Relaxed surfaces of Ga2V4O9 (P-3c1)

Miller indices refer to the conventional cell with roughly a = 5.0 Å, c = 13.8 Å. A slab's termination, or an adsorbate's site, needn't be the most stable one. Unless it was free, the lattice is the bulk crystal's, which may come from another functional.

A (01-12) slab (8 Ga, 36 O and 16 V atoms), relaxed in RPBE:
60
Lattice="5.0781 0 0 0 16.4691 0 0 0 20.6441" pbc="T T F"
O 4.213 6.622 7.325
O 3.403 14.856 7.324
O 4.271 1.129 7.357
O 3.386 3.862 7.379
O 3.345 9.364 7.357
O 4.231 12.096 7.379
V 2.704 0.165 7.766
Ga 4.986 2.937 7.824
V 4.914 8.4 7.766
Ga 2.631 11.172 7.824
V 2.722 5.626 7.88
V 4.895 13.86 7.88
O 1.555 1.786 8.332
O 1.016 4.502 8.331
O 0.983 10.02 8.333
O 1.522 12.737 8.331
O 1.546 7.253 8.353
O 0.993 15.488 8.353
Ga 0.045 0.547 9.135
Ga 2.494 8.781 9.134
V 2.54 3.323 9.157
V 0.021 6.143 9.155
V 5.077 11.558 9.157
V 2.518 14.377 9.155
O 4.28 8.012 9.609
O 3.337 16.246 9.609
O 4.297 2.5 9.683
O 3.347 5.238 9.691
O 3.319 10.735 9.684
O 4.269 13.473 9.691
O 0.808 0.611 10.953
O 1.758 3.349 10.961
O 0.798 6.071 11.035
O 1.73 8.845 10.953
O 0.78 11.583 10.961
O 1.741 14.306 11.035
V 0.001 2.525 11.487
Ga 2.585 5.302 11.51
V 5.057 7.94 11.49
V 2.538 10.76 11.487
Ga 5.033 13.536 11.51
V 2.56 16.175 11.49
O 3.555 1.346 12.313
O 4.094 4.063 12.312
O 3.532 6.83 12.291
O 4.061 9.581 12.313
O 3.522 12.297 12.312
O 4.085 15.065 12.291
V 0.183 0.223 12.764
Ga 2.447 2.911 12.82
V 2.356 8.457 12.764
Ga 0.091 11.146 12.82
V 0.165 5.684 12.878
V 2.374 13.918 12.878
O 0.847 1.987 13.265
O 1.732 4.719 13.287
O 0.864 7.461 13.32
O 1.692 10.221 13.265
O 0.806 12.954 13.287
O 1.674 15.696 13.319

A (01-12) slab with H added as an adsorbate (8 Ga, 1 H, 36 O and 16 V atoms, net moment 0.6 μB), relaxed in RPBE with the first 30 atoms held:
61
Lattice="5.0781 0 0 0 16.4691 0 0 0 20.6441" pbc="T T F"
O 4.271 1.129 6.107
O 3.386 3.862 6.129
O 4.213 6.622 6.075
O 3.345 9.364 6.107
O 4.231 12.096 6.129
O 3.403 14.856 6.074
V 2.704 0.165 6.516
V 4.914 8.4 6.516
Ga 4.986 2.937 6.574
V 2.722 5.626 6.63
Ga 2.631 11.172 6.574
V 4.895 13.86 6.63
O 1.555 1.786 7.082
O 1.016 4.502 7.081
O 1.546 7.253 7.103
O 0.983 10.02 7.083
O 1.522 12.737 7.081
O 0.993 15.488 7.103
Ga 0.045 0.547 7.885
V 2.54 3.323 7.907
V 0.021 6.143 7.905
Ga 2.494 8.781 7.884
V 5.077 11.558 7.907
V 2.518 14.377 7.905
O 4.297 2.5 8.433
O 3.347 5.238 8.441
O 4.28 8.012 8.359
O 3.319 10.735 8.434
O 4.269 13.473 8.441
O 3.337 16.246 8.359
O 1.657 3.378 9.538
O 0.821 0.623 9.689
O 1.728 8.837 9.698
O 0.789 11.581 9.704
O 0.808 6.069 9.778
O 1.738 14.325 9.779
V 5.052 7.922 10.235
V 2.545 10.754 10.241
V 0.054 2.615 10.256
Ga 2.584 5.169 10.279
Ga 5.041 13.533 10.257
V 2.57 16.219 10.256
O 4.114 4.072 11.036
O 3.533 6.788 11.035
O 4.082 15.061 11.034
O 3.582 1.338 11.077
O 4.071 9.571 11.054
O 3.519 12.29 11.051
V 0.156 0.228 11.464
V 2.375 8.42 11.488
V 0.181 5.676 11.605
Ga 0.104 11.14 11.566
V 2.379 13.928 11.615
O 0.887 1.999 11.904
O 1.699 4.671 11.999
O 1.702 10.2 11.992
O 0.804 12.951 12.03
O 1.647 15.71 12.045
O 0.869 7.452 12.059
Ga 2.588 2.826 12.236
H 3.206 2.766 13.665

A (01-12) slab (8 Ga, 36 O and 16 V atoms, net moment 0.7 μB), relaxed in RPBE with the first 30 atoms held:
60
Lattice="5.0781 0 0 0 16.4691 0 0 0 20.6441" pbc="T T F"
O 4.271 1.129 6.107
O 3.386 3.862 6.129
O 4.213 6.622 6.075
O 3.345 9.364 6.107
O 4.231 12.096 6.129
O 3.403 14.856 6.074
V 2.704 0.165 6.516
V 4.914 8.4 6.516
Ga 4.986 2.937 6.574
V 2.722 5.626 6.63
Ga 2.631 11.172 6.574
V 4.895 13.86 6.63
O 1.555 1.786 7.082
O 1.016 4.502 7.081
O 1.546 7.253 7.103
O 0.983 10.02 7.083
O 1.522 12.737 7.081
O 0.993 15.488 7.103
Ga 0.045 0.547 7.885
V 2.54 3.323 7.907
V 0.021 6.143 7.905
Ga 2.494 8.781 7.884
V 5.077 11.558 7.907
V 2.518 14.377 7.905
O 4.297 2.5 8.433
O 3.347 5.238 8.441
O 4.28 8.012 8.359
O 3.319 10.735 8.434
O 4.269 13.473 8.441
O 3.337 16.246 8.359
O 1.639 3.376 9.569
O 0.89 0.623 9.699
O 1.729 8.862 9.693
O 0.805 11.588 9.691
O 0.828 6.11 9.771
O 1.755 14.315 9.763
V 5.052 7.965 10.226
V 2.562 10.779 10.239
V 2.625 16.228 10.231
V 0.01 2.619 10.285
Ga 2.57 5.053 10.327
Ga 5.064 13.554 10.259
O 3.678 1.191 10.853
O 4.205 4.175 10.95
O 4.084 9.596 11.043
O 3.539 12.293 11.046
O 4.112 15.064 11.044
O 3.52 6.814 11.06
V 0.217 0.31 11.484
V 0.145 5.748 11.546
V 2.385 8.426 11.468
Ga 0.127 11.159 11.561
V 2.42 13.942 11.59
O 0.859 7.539 12.038
O 1.725 10.216 11.973
O 0.831 12.958 12.012
O 1.657 15.692 11.981
O 0.66 1.987 12.093
O 1.603 4.802 12.074
Ga 2.05 3.021 13.218
